Relaxed structures: Fd-3m Si(100) on R-3m NaN3(01-12)

4 cells of Si(100) on 3 of NaN3(01-12), with [001] along [01-1-1]; the film is strained by +0.9% and −1.9% in the plane and +0.5% along its normal. The learned potential PET-MAD placed the film on the substrate, for up to three pairs of terminations. DFT then relaxed up to 6 Å on each side of the interface, with the rest of the substrate held and the rest of the film rigid, and the same atoms of each slab alone.

The interface (H8N63Na21Si68), relaxed in r2SCAN+rVV10:
160
Lattice="0 5.4821 0 -10.6544 0 0 0 0 57.6" pbc="T T F"
N -8.893 2.361 7.19
N -5.342 2.361 7.19
N -1.79 2.361 7.19
N -8.888 1.232 7.483
N -5.337 1.232 7.483
N -1.785 1.232 7.483
Na -7.113 3.949 7.525
Na -3.562 3.949 7.525
Na -0.01 3.949 7.525
N -8.884 0.091 7.778
N -5.333 0.091 7.778
N -1.782 0.091 7.778
N -7.114 3.57 9.966
N -3.562 3.57 9.966
N -0.011 3.57 9.966
N -7.107 2.465 10.349
N -3.556 2.465 10.349
N -0.004 2.465 10.349
Na -8.883 5.209 10.301
Na -5.331 5.209 10.301
Na -1.78 5.209 10.301
N -10.652 1.359 10.737
N -7.1 1.359 10.737
N -3.549 1.359 10.737
N -8.879 4.715 12.742
N -5.327 4.715 12.742
N -1.776 4.715 12.742
Na -7.103 0.881 13.183
Na -3.551 0.881 13.183
Na 0 0.881 13.183
N -8.879 3.622 13.183
N -5.327 3.622 13.183
N -1.776 3.622 13.183
N -8.879 2.528 13.624
N -5.327 2.528 13.624
N -1.776 2.528 13.624
N -7.103 0.383 15.594
N -3.551 0.383 15.594
N 0 0.383 15.594
Na -8.879 2.031 16.035
Na -5.327 2.031 16.035
Na -1.776 2.031 16.035
N -7.103 4.772 16.035
N -3.551 4.772 16.035
N 0 4.772 16.035
N -7.103 3.679 16.476
N -3.551 3.679 16.476
N 0 3.679 16.476
N -8.879 1.534 18.447
N -5.327 1.534 18.447
N -1.776 1.534 18.447
N -8.879 0.44 18.887
N -5.327 0.44 18.887
N -1.776 0.44 18.887
Na -7.103 3.181 18.887
Na -3.551 3.181 18.887
Na 0 3.181 18.887
N -8.879 4.829 19.328
N -5.327 4.829 19.328
N -1.776 4.829 19.328
N -0.009 2.667 21.247
N -7.105 2.669 21.3
N -3.571 2.581 21.393
N -0.082 1.598 21.73
Na -8.929 4.408 21.672
N -7.039 1.592 21.762
Na -5.333 4.3 21.783
Na -1.766 4.306 21.779
N -3.576 1.562 21.971
N -6.975 0.515 22.225
N -0.154 0.534 22.217
N -3.582 0.537 22.552
N -8.98 3.817 23.892
N -1.562 3.365 24.028
N -8.934 2.69 24.226
N -5.482 3.608 24.253
N -8.884 1.592 24.605
Na -7.296 5.394 24.653
N -1.36 2.555 24.818
Na -3.697 0.056 24.936
N -5.647 2.729 24.985
Na -10.413 5.323 25.047
N -1.197 1.732 25.68
N -5.809 1.825 25.751
Si -8.217 4.013 27.2
Si -2.977 4.05 27.285
Si -6.552 2.274 27.542
Si -1.339 2.293 27.521
Si -9.968 3.11 28.53
Si -7.374 0.283 28.57
Si -2.077 0.31 28.626
Si -4.652 3.125 28.666
Si -8.737 1.661 29.943
Si -3.409 1.663 30.021
Si -5.969 4.533 30.003
Si -0.61 4.511 29.956
Si -7.349 3.078 31.288
Si -1.996 3.091 31.294
Si -9.99 0.339 31.392
Si -4.676 0.338 31.425
Si -6.004 1.71 32.715
Si -0.677 1.71 32.715
Si -8.667 4.451 32.715
Si -3.34 4.451 32.715
Si -7.335 0.339 34.079
Si -2.008 0.339 34.079
Si -9.999 3.08 34.079
Si -4.672 3.08 34.079
Si -8.667 1.71 35.444
Si -3.34 1.71 35.444
Si -6.004 4.451 35.444
Si -0.677 4.451 35.444
Si -9.999 0.339 36.808
Si -4.672 0.339 36.808
Si -7.335 3.08 36.808
Si -2.008 3.08 36.808
Si -6.004 1.71 38.173
Si -0.677 1.71 38.173
Si -8.667 4.451 38.173
Si -3.34 4.451 38.173
Si -7.335 0.339 39.537
Si -2.008 0.339 39.537
Si -9.999 3.08 39.537
Si -4.672 3.08 39.537
Si -8.667 1.71 40.902
Si -3.34 1.71 40.902
Si -6.004 4.451 40.902
Si -0.677 4.451 40.902
Si -9.999 0.339 42.266
Si -4.672 0.339 42.266
Si -7.335 3.08 42.266
Si -2.008 3.08 42.266
Si -6.004 1.71 43.631
Si -0.677 1.71 43.631
Si -8.667 4.451 43.631
Si -3.34 4.451 43.631
Si -7.334 0.342 44.993
Si -2.007 0.342 44.993
Si -9.998 3.084 44.993
Si -4.671 3.084 44.993
Si -8.682 1.698 46.355
Si -3.355 1.698 46.355
Si -6.019 4.439 46.355
Si -0.692 4.439 46.355
Si -10.02 0.33 47.714
Si -4.693 0.33 47.714
Si -7.356 3.071 47.714
Si -2.029 3.071 47.714
Si -5.793 1.925 49.013
Si -0.466 1.925 49.013
Si -8.457 4.666 49.013
Si -3.13 4.666 49.013
H -7.399 0.197 49.244
H -2.072 0.197 49.244
H -10.063 2.938 49.244
H -4.736 2.938 49.244
H -6.21 1.542 50.385
H -0.882 1.542 50.385
H -8.873 4.283 50.385
H -3.546 4.283 50.385

The strained slab of Fd-3m Si(100) alone (H8Si68), relaxed in r2SCAN+rVV10:
76
Lattice="0 5.4821 0 -10.6544 0 0 0 0 36" pbc="T T F"
Si -5.618 1.22 6.245
Si -0.292 1.22 6.242
Si -9.405 5.103 6.888
Si -4.076 5.103 6.888
Si -7.314 0.36 7.648
Si -1.986 0.36 7.648
Si -10.081 2.972 7.598
Si -4.753 2.973 7.598
Si -8.621 1.782 9.024
Si -3.294 1.782 9.024
Si -6.077 4.379 9.015
Si -0.749 4.379 9.016
Si -10.005 0.332 10.333
Si -4.678 0.332 10.333
Si -7.338 3.071 10.465
Si -2.011 3.071 10.465
Si -6.015 1.697 11.765
Si -0.688 1.697 11.765
Si -8.678 4.438 11.765
Si -3.351 4.438 11.765
Si -7.347 0.327 13.13
Si -2.019 0.327 13.13
Si -10.01 3.068 13.13
Si -4.683 3.068 13.13
Si -8.678 1.697 14.494
Si -3.351 1.697 14.494
Si -6.015 4.438 14.494
Si -0.688 4.438 14.494
Si -10.01 0.327 15.859
Si -4.683 0.327 15.859
Si -7.347 3.068 15.859
Si -2.019 3.068 15.859
Si -6.015 1.697 17.223
Si -0.688 1.697 17.223
Si -8.678 4.438 17.223
Si -3.351 4.438 17.223
Si -7.347 0.327 18.588
Si -2.019 0.327 18.588
Si -10.01 3.068 18.588
Si -4.683 3.068 18.588
Si -8.678 1.697 19.952
Si -3.351 1.697 19.952
Si -6.015 4.438 19.952
Si -0.688 4.438 19.952
Si -10.01 0.327 21.317
Si -4.683 0.327 21.317
Si -7.347 3.068 21.317
Si -2.019 3.068 21.317
Si -6.015 1.697 22.681
Si -0.688 1.697 22.681
Si -8.678 4.438 22.681
Si -3.351 4.438 22.681
Si -7.346 0.33 24.043
Si -2.018 0.33 24.043
Si -10.009 3.071 24.043
Si -4.682 3.071 24.043
Si -8.694 1.685 25.405
Si -3.366 1.685 25.405
Si -6.03 4.426 25.405
Si -0.703 4.426 25.405
Si -10.031 0.317 26.765
Si -4.704 0.317 26.765
Si -7.368 3.058 26.765
Si -2.04 3.058 26.765
Si -5.804 1.912 28.064
Si -0.477 1.912 28.064
Si -8.468 4.654 28.064
Si -3.141 4.654 28.064
H -7.41 0.184 28.295
H -2.083 0.184 28.295
H -10.074 2.925 28.295
H -4.747 2.925 28.295
H -6.221 1.529 29.435
H -0.894 1.529 29.435
H -8.884 4.27 29.435
H -3.557 4.27 29.435
